Relaxed structures from a DFT study of a free-standing (-201) film of 6 cation layers cut from β (C2/m) Ga2O3; indexed on a 12.2 × 3.0 × 5.8 Å cell, 2×1 cell, with 2 × (O replaced by 2 F) on each face per 45 Å² cell

They can include metastable forms, forms that only their symmetry keeps from distorting, and reference structures, such as a clean host or a free molecule. Many lattices were held, and may come from another functional. Learned potentials proposed many of the starting structures, and made any amorphous part.

A film (8 F, 24 Ga and 32 O atoms), relaxed in r2SCAN+rVV10:
64
Lattice="6.0842 0 0 1.521 7.3714 0 0 0 29.7" pbc="T T F"
F 3.044 4.439 7.022
F 6.086 4.439 7.022
Ga 1.524 4.923 8.216
Ga 4.566 4.923 8.216
O 3.046 5.921 8.884
O 6.088 5.921 8.884
F 3.047 0.871 9.191
F 6.089 0.871 9.191
O 1.525 3.327 9.179
O 4.567 3.327 9.179
Ga 3.046 2.672 10.117
Ga 6.088 2.672 10.117
Ga 3.046 7.22 10.227
Ga 6.088 7.22 10.227
O 1.527 1.621 11.133
O 4.569 1.621 11.133
O 1.525 6.627 11.248
O 4.567 6.627 11.248
O 3.047 4.095 11.424
O 6.09 4.095 11.424
Ga 1.527 4.944 11.992
Ga 4.569 4.944 11.992
Ga 1.529 1.482 13.01
Ga 4.571 1.482 13.01
O 3.05 2.343 13.598
O 6.092 2.343 13.598
O 1.53 4.79 13.848
O 4.572 4.79 13.848
O 3.051 7.197 13.812
O 6.093 7.197 13.812
Ga 1.53 6.546 14.839
Ga 4.572 6.546 14.839
Ga 3.052 3.821 14.862
Ga 6.094 3.821 14.861
O 1.531 3.17 15.888
O 4.573 3.17 15.888
O 3.052 5.578 15.852
O 6.094 5.578 15.852
O 3.053 0.653 16.103
O 6.095 0.653 16.103
Ga 1.532 1.514 16.691
Ga 4.574 1.514 16.69
Ga 3.053 5.424 17.708
Ga 6.095 5.424 17.708
O 1.532 6.273 18.277
O 4.575 6.273 18.277
O 3.054 3.741 18.451
O 6.096 3.741 18.451
O 1.533 1.376 18.568
O 4.575 1.376 18.568
Ga 1.533 3.149 19.473
Ga 4.575 3.149 19.473
Ga 3.054 0.326 19.584
Ga 6.096 0.326 19.584
F 3.054 2.127 20.509
F 6.097 2.127 20.509
O 3.054 7.042 20.521
O 6.096 7.042 20.521
O 1.534 4.448 20.816
O 4.576 4.448 20.816
Ga 3.055 5.446 21.484
Ga 6.097 5.446 21.484
F 1.534 5.93 22.678
F 4.576 5.93 22.678
